Relaxed surfaces of CsRbLa2Th2Ti2O12 (P-4)

Miller indices refer to the conventional cell with roughly a = 5.8 Å, c = 8.7 Å. A slab's termination, or an adsorbate's site, needn't be the most stable one. Unless it was free, the lattice is the bulk crystal's, which may come from another functional.

A (211) slab (5 Cs, 10 La, 60 O, 5 Rb, 10 Th and 10 Ti atoms), relaxed in r2SCAN with the first 44 atoms held:
100
Lattice="10.4048 0 0 -3.7387 11.3561 0 0 0 30.2129" pbc="T T F"
O 0.902 10.936 12.43
Ti 5.4 1.411 12.623
Ti 3.339 7.202 12.555
O 4.058 9.045 12.751
O 6.495 3.044 12.936
O 0.468 3.086 13.136
O 4.891 6.29 13.107
Rb 1.869 0.43 13.218
O 7.091 0.418 13.225
La 0 6.108 13.218
O -0.838 8.45 13.343
Th 6.882 5.122 13.816
Th 5.189 10.696 13.879
O 2.54 7.364 14.371
Cs 3.536 4.032 14.477
O 8.719 4.044 14.47
La 1.667 9.71 14.477
O 4.962 1.344 14.562
O 7.18 9.527 14.588
O 9.293 1.44 14.735
O 7.974 6.785 14.948
Ti 0.006 3.05 15.072
Ti -1.672 8.616 15.141
O 0.725 4.894 15.269
O -0.577 10.249 15.453
O 1.558 2.139 15.625
La 7.072 1.956 15.736
O 0.02 7.623 15.743
Rb 5.202 7.635 15.736
O 3.801 10.291 15.654
O 6.234 4.299 15.861
Th 3.549 0.97 16.334
Th 1.856 6.545 16.397
O -0.793 3.213 16.889
La -1.667 5.559 16.995
Cs -3.536 11.237 16.995
O 1.647 11.248 16.988
O 3.847 5.376 17.106
O -2.11 8.549 17.079
O 2.222 8.645 17.252
O 4.641 2.634 17.465
Ti 3.339 10.255 17.59
Ti 5.4 4.465 17.658
O 7.797 0.743 17.786
O 3.551 7.174 7.986
Th 5.289 7.802 8.851
Cs 4.073 1.185 8.951
O 5.484 10.119 9.368
O 2.597 4.402 9.531
O 7.022 6.551 9.527
La 1.884 6.585 9.664
O 1.324 9.847 9.678
O -0.605 7.291 10.008
O 0.273 1.766 10.071
O 8.081 3.974 10.063
Ti -3.713 11.341 10.2
Ti -1.767 5.664 10.304
Rb 5.309 4.36 10.463
O -2.11 10.6 10.517
O 4.026 7.456 10.615
O 6.411 1.281 10.925
O 0.026 4.932 10.887
La 3.163 10.37 10.904
Th -0.194 9.235 11.125
Th 1.715 3.434 11.214
O 9.498 0.097 11.775
La 8.529 2.5 11.792
O 1.628 8.08 11.854
O 3.825 2.269 11.957
Cs 6.832 8.28 11.958
O 2.357 5.579 12.139
O 8.234 5.827 12.094
O 0.532 5.735 18.104
O 6.331 6.111 18.083
Rb 1.954 3.427 18.187
O 4.897 9.388 18.257
O 7.118 3.601 18.371
La 0.228 9.179 18.445
O 3.051 0.256 18.474
Th 7.051 8.208 18.991
Th 8.953 2.461 19.089
O -1.68 6.678 19.223
La 5.585 1.307 19.3
O 2.326 10.373 19.299
O 4.713 4.162 19.607
O 0.543 1.228 19.727
Ti 0.092 5.931 19.879
Ti 2.088 0.368 20.027
Cs 3.451 7.338 19.975
O 0.605 7.635 20.15
O -1.969 9.942 20.1
O -1.107 4.38 20.265
O 7.454 1.787 20.525
O 1.681 4.997 20.623
La 6.853 5.069 20.574
O 6.3 7.272 20.749
O 3.326 1.517 20.89
Rb 4.684 10.599 21.018
Th 3.442 3.826 21.363
O 5.152 4.531 22.23

A (122) slab (5 Cs, 10 La, 60 O, 5 Rb, 10 Th and 10 Ti atoms), relaxed in r2SCAN with the first 40 atoms held:
100
Lattice="10.4048 0 0 3.333 12.7392 0 0 0 28.6986" pbc="T T F"
O 1.199 0.049 12.483
O 3.013 6.95 12.539
Th 1.883 4.952 12.61
Ti 8.744 11.324 12.605
La 3.739 1.744 12.666
O 5.425 8.109 12.679
Cs 10.608 8.114 12.666
O 9.252 1.663 12.864
O 1.517 2.753 13.167
O 5.848 2.934 13.249
O 3.271 9.671 13.185
O 7.649 9.823 13.322
O 10.296 10.917 13.591
Ti 0.4 1.256 13.849
O 3.719 4.471 13.776
Rb 8.941 4.466 13.788
Th 7.261 7.628 13.844
La 5.405 10.836 13.788
O 6.169 5.618 13.919
O 7.909 12.523 13.954
O 11.604 5.493 14.727
Ti 5.411 4.029 14.85
O 13.418 12.395 14.784
O 2.092 0.814 14.923
Cs 7.275 0.819 14.91
La 3.739 7.189 14.91
Th 12.287 10.396 14.854
O 9.252 7.107 15.108
O 10.342 2.376 15.429
O 11.922 8.198 15.411
O 5.848 8.378 15.493
O 4.316 2.528 15.566
O 6.963 3.623 15.835
La 2.072 3.541 16.033
O 3.719 9.916 16.02
Rb 8.941 9.911 16.033
Th 3.928 0.333 16.088
Ti 10.805 6.701 16.093
O 4.576 5.228 16.199
O 6.169 11.062 16.164
O 2.998 3.597 8.138
O 10.34 10.902 8.424
Cs 10.301 3.128 8.602
Rb 2.809 6.399 8.592
O 7.999 8.899 8.841
O 6.753 12.236 8.909
O 9.707 6.561 9.203
Th 10.068 8.997 9.219
La 9.014 12.487 9.444
Ti 3.504 3.06 9.688
O 7.82 1.145 9.76
O 5.109 2.287 10.291
O 4.686 7.503 10.315
Th 5.211 12.397 10.336
O 2.286 1.925 10.464
O 12.425 8.75 10.496
O 7.529 4.501 10.632
Ti 8.822 5.837 10.591
La 6.75 9.206 10.619
O 3.377 4.559 10.805
O 4.563 10.21 10.815
O 9.191 10.263 10.97
Rb 12.191 11.625 11.31
Ti 3.586 8.587 11.423
Th 7.287 2.229 11.454
O 10.204 5.244 11.573
O 7.924 7.134 11.577
O 6.915 11.754 11.587
La 5.288 5.704 11.678
O 6.116 0.193 11.811
O 10.104 5.117 16.986
La 3.845 12.332 17.018
O 11.543 10.808 17.095
Ti 5.588 9.459 17.25
Th 8.872 3.058 17.334
O 2.192 6.233 17.257
O 9.236 12.66 17.285
Cs 7.411 6.374 17.5
O 10.348 7.839 17.648
O 2.341 0.846 17.842
O 4.591 7.809 17.832
O 8.735 0.688 17.99
La 2.434 8.809 18.069
Ti 10.74 12.121 18.128
O 3.371 3.442 18.212
O 7.162 9.301 18.165
Th 4.089 5.616 18.362
O 4.468 10.51 18.377
O 10.974 3.107 18.7
O 7.698 3.749 18.838
Ti 2.212 2.278 19.05
La 10.926 5.68 19.25
Th 9.507 8.958 19.473
O 10.053 11.339 19.579
Rb 5.757 2.095 19.896
O 2.683 5.882 19.906
O 11.569 8.808 19.881
O 9.259 6.998 20.158
Cs 6.333 11.564 20.342
O 2.832 1.731 20.551

A (001) slab (4 Cs, 8 La, 48 O, 4 Rb, 8 Th and 8 Ti atoms), relaxed in r2SCAN with the first 40 atoms held:
80
Lattice="8.3282 0 0 0 8.3282 0 0 0 33.5357" pbc="T T F"
O 2.082 2.082 12.833
O 6.246 6.246 12.833
La 0 0 12.857
La 4.164 0 12.857
O 6.246 2.082 12.88
La 0 4.164 12.857
La 4.164 4.164 12.857
O 2.082 6.246 12.88
O 1.729 0.14 14.644
O 2.435 4.024 14.644
O 5.893 4.304 14.644
O 6.599 8.188 14.644
O 4.028 1.712 14.681
O 0.136 2.452 14.681
O 8.192 5.876 14.681
O 4.3 6.616 14.681
Ti 2.082 2.082 14.885
Ti 6.246 6.246 14.885
Th 6.246 2.082 15.108
Th 2.082 6.246 15.108
O 2.082 2.082 16.768
O 6.246 6.246 16.768
Cs 0 0 17.145
Rb 4.164 0 17.145
Rb 0 4.164 17.145
Cs 4.164 4.164 17.145
O 6.246 2.082 17.523
O 2.082 6.246 17.523
Th 2.082 2.082 19.183
Th 6.246 6.246 19.183
Ti 6.246 2.082 19.406
Ti 2.082 6.246 19.406
O 5.876 0.136 19.61
O 8.188 1.729 19.647
O 4.304 2.435 19.647
O 6.616 4.028 19.61
O 1.712 4.3 19.61
O 4.024 5.893 19.647
O 0.14 6.599 19.647
O 2.452 8.192 19.61
Cs 0.049 0.078 8.302
Cs 4.115 4.086 8.302
O 2.082 2.082 8.393
Rb 4.048 0.091 8.564
Rb 0.116 4.073 8.564
O 6.246 2.082 8.95
O 2.082 6.246 8.956
Th 2.082 2.082 10.616
Ti 6.246 2.082 10.733
Ti 2.082 6.246 10.74
Th 6.246 6.246 10.691
O 5.791 0.094 10.973
O 8.162 1.63 11.016
O 4.33 2.534 11.016
O 6.701 4.07 10.973
O 1.626 4.328 11.02
O 4.07 5.804 10.987
O 0.094 6.688 10.987
O 2.539 8.164 11.02
O 6.246 6.246 21.344
O 2.082 2.082 21.429
O 6.246 2.082 21.528
La 8.207 4.247 21.492
La 4.245 4.286 21.512
O 2.082 6.246 21.528
La 4.285 8.245 21.492
La 8.247 8.206 21.512
O 6.057 4.255 23.146
O 8.238 6.058 23.146
O 4.254 6.435 23.146
O 6.436 8.237 23.146
Ti 2.082 2.082 23.184
O 1.793 0.149 23.307
O 4.014 1.796 23.308
O 0.15 2.368 23.308
O 2.371 4.015 23.307
Ti 6.246 6.246 23.634
Th 6.246 2.082 23.708
Th 2.082 6.246 23.709
O 6.246 6.246 25.294

A (100) slab (2 Cs, 4 La, 24 O, 2 Rb, 4 Th and 4 Ti atoms), relaxed in r2SCAN with the first 16 atoms held:
40
Lattice="5.8889 0 0 0 8.5779 0 0 0 27.842" pbc="T T F"
La 0 0 12.441
Ti 2.944 2.028 12.441
O 2.944 3.911 12.441
Cs 0 4.289 12.441
Th 2.944 6.327 12.441
O 2.944 8.554 12.441
O 1.322 1.787 13.565
O 4.765 6.79 13.763
O 4.059 1.824 14.079
O 1.637 6.754 14.272
O 0 0.024 15.386
La 2.944 0 15.386
Th 0 2.251 15.386
Rb 2.944 4.289 15.386
O 0 4.667 15.386
Ti 0 6.55 15.386
O 3.844 1.977 8.542
Rb 2.981 4.658 8.609
O 1.618 6.999 8.576
O 0.015 4.702 9.303
Th 5.726 2.267 9.453
O 5.538 8.534 9.475
Ti 0.202 6.601 9.586
La 3.048 0.037 9.682
O 4.153 6.61 10.554
O 1.635 1.739 10.845
O 1.044 6.804 11.219
O 4.549 1.813 11.323
O 1.976 1.907 16.508
O 4.253 6.663 16.459
O 1.259 6.841 16.993
O 4.776 2.062 17.373
O 3.313 0.059 18.027
Ti 2.82 2.04 18.129
La 5.809 8.561 18.142
Th 3.101 6.327 18.312
O 2.939 3.944 18.447
O 1.485 1.55 19.219
O 4.929 6.75 19.338
Cs 5.887 3.924 19.644
